Relaxed structures: Ge/Si0.75Ge0.25 on Ge(110)

Each layer is strained to the substrate's lattice, and an alloy is one quasirandom cell.

Bulk Si0.75Ge0.25, strained in its (110) plane (8 Ge and 24 Si atoms), relaxed in r2SCAN+rVV10:
32
Lattice="7.9903 0 0 0 11.3 0 0 0 7.6537" pbc="T T T"
Si 5.997 9.927 0.942
Ge 1.987 4.203 0.96
Si 6 4.23 0.988
Ge 4.014 5.634 0.981
Ge 7.969 5.666 0.961
Si 1.995 9.9 0.97
Si 0.008 11.295 0.962
Si 3.989 11.266 0.982
Si 3.998 1.406 2.875
Si 7.988 1.416 2.879
Si 1.998 2.769 2.899
Si 5.993 2.793 2.875
Si 0.025 7.106 2.876
Si 3.969 7.081 2.899
Si 1.996 8.469 2.875
Ge 5.993 8.474 2.879
Si 2.016 4.221 4.779
Si 5.975 4.252 4.751
Ge 0.008 5.642 4.779
Si 3.988 5.617 4.759
Si 1.991 9.905 4.772
Si 6 9.933 4.8
Si 0.004 11.287 4.778
Si 3.993 11.261 4.759
Si 0.027 1.398 6.688
Ge 3.968 1.395 6.693
Si 1.975 2.794 6.667
Ge 6.017 2.816 6.692
Ge 4 7.107 6.666
Si 7.986 7.125 6.691
Si 1.975 8.501 6.694
Si 6.016 8.51 6.689

A superlattice of the two layers (80 Ge and 48 Si atoms), relaxed in r2SCAN:
128
Lattice="7.9903 0 0 0 11.3 0 0 0 31.288" pbc="T T T"
Ge 0.006 0.022 0.956
Ge 1.986 4.229 0.96
Ge 6.002 4.251 0.986
Ge 0.004 5.691 0.972
Ge 3.99 5.656 0.988
Ge 1.99 9.865 0.965
Ge 6.003 9.873 0.966
Ge 3.992 11.286 0.992
Ge 0.001 1.411 2.978
Ge 3.995 1.412 2.984
Ge 1.995 2.833 2.977
Ge 5.996 2.833 2.985
Ge 0.002 7.062 2.997
Ge 3.994 7.063 2.991
Ge 1.995 8.48 2.988
Ge 5.996 8.481 2.985
Ge 0 0.005 4.984
Ge 3.996 0.009 4.99
Ge 1.998 4.237 4.984
Ge 5.992 4.236 4.992
Ge 0 5.65 4.992
Ge 3.996 5.654 4.991
Ge 1.999 9.893 4.987
Ge 5.992 9.892 4.985
Ge 0 1.414 6.988
Ge 3.995 1.415 6.993
Ge 1.998 2.828 6.986
Ge 5.993 2.828 6.994
Ge 0 7.066 6.988
Ge 3.995 7.066 6.99
Ge 1.998 8.481 6.989
Ge 5.993 8.481 6.987
Ge 0 0.006 8.993
Ge 3.995 0.005 8.994
Ge 1.997 4.24 8.985
Ge 5.993 4.24 8.994
Ge 0 5.654 8.986
Ge 3.995 5.653 8.988
Ge 1.997 9.89 8.994
Ge 5.993 9.89 8.989
Ge 0 1.419 10.996
Ge 3.994 1.419 10.994
Ge 1.997 2.835 10.989
Ge 5.992 2.834 10.999
Ge 0 7.061 10.987
Ge 3.995 7.06 10.989
Ge 1.998 8.476 10.996
Ge 5.992 8.474 10.986
Ge 3.997 0.003 12.99
Ge 7.987 0.002 12.993
Ge 1.997 4.237 12.996
Ge 5.993 4.235 13.009
Ge 3.996 5.66 12.997
Ge 7.989 5.66 12.993
Ge 1.998 9.888 12.998
Ge 5.992 9.886 12.981
Ge 3.999 1.382 15.013
Ge 7.986 1.379 15.02
Ge 1.996 2.801 14.982
Ge 5.993 2.826 15.021
Ge 4 7.078 14.995
Ge 7.985 7.076 14.991
Ge 1.997 8.506 15.025
Ge 5.993 8.517 15.009
Ge 1.998 4.211 16.976
Si 5.991 4.217 16.981
Ge 4.019 5.628 16.972
Ge 7.965 5.627 16.967
Si 2 9.921 16.983
Si 5.99 9.941 16.956
Si 0.003 11.273 16.984
Si 3.992 11.276 16.971
Si 3.998 1.406 18.865
Si 7.987 1.417 18.874
Si 2 2.76 18.894
Si 5.99 2.784 18.865
Si 0.024 7.106 18.853
Si 3.97 7.081 18.884
Si 1.999 8.466 18.862
Ge 5.99 8.47 18.87
Si 5.974 4.251 20.731
Si 3.987 5.613 20.741
Si 3.992 11.253 20.742
Si 2.016 4.22 20.766
Ge 0.008 5.641 20.759
Si 1.99 9.899 20.758
Si 6.001 9.931 20.787
Si 0.004 11.283 20.766
Ge 3.999 7.103 22.649
Si 0.027 1.396 22.671
Ge 3.967 1.391 22.672
Si 1.974 2.791 22.652
Ge 6.017 2.814 22.669
Si 7.986 7.122 22.674
Si 1.974 8.496 22.676
Si 6.016 8.506 22.673
Ge 1.988 4.2 24.599
Si 6 4.225 24.62
Ge 4.015 5.631 24.618
Ge 7.968 5.664 24.598
Si 1.995 9.898 24.599
Si 5.997 9.925 24.576
Si 0.008 11.291 24.594
Si 3.989 11.261 24.611
Si 3.999 1.399 26.503
Si 7.988 1.41 26.507
Si 1.998 2.759 26.533
Si 5.993 2.785 26.501
Si 0.026 7.109 26.512
Si 3.969 7.083 26.533
Si 1.997 8.47 26.502
Ge 5.994 8.478 26.516
Si 2.017 4.222 28.402
Si 5.974 4.254 28.364
Ge 0.009 5.632 28.406
Si 3.987 5.608 28.383
Si 1.991 9.905 28.396
Si 6 9.934 28.44
Si 0.006 11.285 28.406
Si 3.99 11.257 28.391
Si 0.03 1.429 30.286
Ge 3.965 1.422 30.299
Si 1.975 2.814 30.299
Ge 6.017 2.812 30.288
Si 0.001 7.115 30.315
Ge 3.995 7.094 30.288
Si 1.975 8.471 30.287
Si 6.017 8.471 30.298
